Relaxed crystal structures

Tl9HoTe6 (I4/m), relaxed in r2SCAN+rVV10:
{"group": "I4/m", "cell": {"a": 8.881, "c": 13.159}, "sites": [["Tl", "2a", 0, 0, 0], ["Tl", "16i", 0.1534, 0.36, 0.3396], ["Ho", "2b", 0, 0, 0.5], ["Te", "4e", 0, 0, 0.2664], ["Te", "8h", 0.1792, 0.3514, 0]]}

Tl9SmTe6 (I4/m), relaxed in r2SCAN+rVV10:
{"group": "I4/m", "cell": {"a": 8.911, "c": 13.201}, "sites": [["Tl", "2a", 0, 0, 0], ["Tl", "16i", 0.1385, 0.3447, 0.1601], ["Sm", "2b", 0, 0, 0.5], ["Te", "4e", 0, 0, 0.2626], ["Te", "8h", 0.1747, 0.6512, 0]]}
